Relaxed point defects in ScHf3N2 (P63/mmc)

Each is one defect in a periodic cell, named by the atoms that it adds and removes. Nearby atoms may have rearranged, and its site needn't be the most stable one. Unless it was free, the lattice is the bulk crystal's, which may come from another functional.

One N vacancy (Hf54N35Sc18, net moment 0.2 μB), relaxed in r2SCAN:
107
Lattice="-9.6262 0 0 4.8131 -8.3366 0 0 0 20.9004" pbc="T T T"
Hf -3.209 -5.558 0.002
Hf 0 -5.557 -0.001
Hf 3.209 -5.558 0.002
Hf -4.813 -2.778 0.001
Hf -1.604 -2.779 -0.001
Hf 1.604 -2.779 -0.001
Hf -6.417 0 0.001
Hf -3.21 0 0.001
Hf 0 0 0.002
N -3.208 -7.411 1.266
N 0 -7.41 1.265
N 3.208 -7.411 1.266
N -4.813 -4.631 1.266
N -1.604 -4.631 1.265
N 1.604 -4.631 1.265
N -6.418 -1.853 1.265
N -3.208 -1.853 1.265
N 0 -1.853 1.265
Hf -4.813 -6.484 2.643
Hf -1.604 -6.484 2.639
Hf 1.604 -6.484 2.639
Hf -6.418 -3.705 2.639
Hf -3.208 -3.705 2.639
Hf 0 -3.705 2.636
Hf -8.022 -0.927 2.639
Hf -4.813 -0.926 2.64
Hf -1.604 -0.927 2.639
Sc -4.813 -8.334 5.227
Sc -6.415 -5.559 5.227
Sc -3.211 -5.559 5.227
Sc 0 -5.554 5.227
Sc -4.813 -2.775 5.227
Sc -1.601 -2.781 5.227
Sc 1.601 -2.781 5.227
Sc -6.415 -0.002 5.227
Sc -3.212 -0.002 5.227
Hf -1.61 -6.479 7.83
Hf 1.61 -6.479 7.83
Hf -6.419 -3.713 7.83
Hf -3.207 -3.713 7.83
Hf 0 -3.705 7.84
Hf -8.029 -0.924 7.83
Hf -1.597 -0.924 7.83
Hf -4.813 -6.484 7.859
Hf -4.813 -0.926 7.855
N -3.195 -7.418 9.18
N 0 -7.421 9.188
N 3.195 -7.418 9.18
N -4.813 -4.615 9.18
N -1.616 -4.638 9.182
N 1.616 -4.638 9.182
N -6.409 -1.847 9.188
N -3.218 -1.847 9.188
N 0 -1.839 9.182
Hf -3.175 -5.538 10.419
Hf 3.175 -5.538 10.419
Hf 0 -0.039 10.419
Hf -1.611 -8.333 10.467
Hf 1.611 -8.333 10.467
Hf 0 -5.57 10.464
Hf -8.011 -2.773 10.464
Hf -4.813 -2.786 10.467
Hf -1.615 -2.773 10.464
N -1.586 -6.488 11.724
N 1.586 -6.488 11.724
N -6.423 -3.687 11.724
N -3.203 -3.687 11.724
N 0 -3.705 11.722
N -8.009 -0.94 11.724
N -4.813 -0.926 11.722
N -1.617 -0.94 11.724
Hf -3.193 -7.419 13.076
Hf 0 -7.412 13.09
Hf 3.193 -7.419 13.076
Hf -4.813 -4.613 13.076
Hf -1.613 -4.637 13.058
Hf 1.613 -4.637 13.058
Hf -6.416 -1.852 13.09
Hf -3.21 -1.852 13.09
Hf 0 -1.842 13.058
Sc -1.609 -8.334 15.665
Sc 1.609 -8.334 15.665
Sc -3.2 -5.553 15.673
Sc 0 -5.552 15.674
Sc 3.2 -5.553 15.673
Sc -4.813 -2.784 15.665
Sc -1.6 -2.781 15.674
Sc 1.6 -2.781 15.674
Sc 0 -0.01 15.673
Hf -3.209 -7.41 18.267
Hf 0 -7.41 18.265
Hf 3.209 -7.41 18.267
Hf -4.813 -4.632 18.267
Hf -1.606 -4.632 18.264
Hf 1.606 -4.632 18.264
Hf -6.418 -1.853 18.265
Hf -3.208 -1.853 18.265
Hf 0 -1.851 18.264
N -4.813 -6.484 19.639
N -1.604 -6.486 19.637
N 1.604 -6.486 19.637
N -6.416 -3.704 19.637
N -3.21 -3.704 19.637
N 0 -3.705 19.636
N -8.02 -0.925 19.637
N -4.813 -0.926 19.637
N -1.606 -0.925 19.637
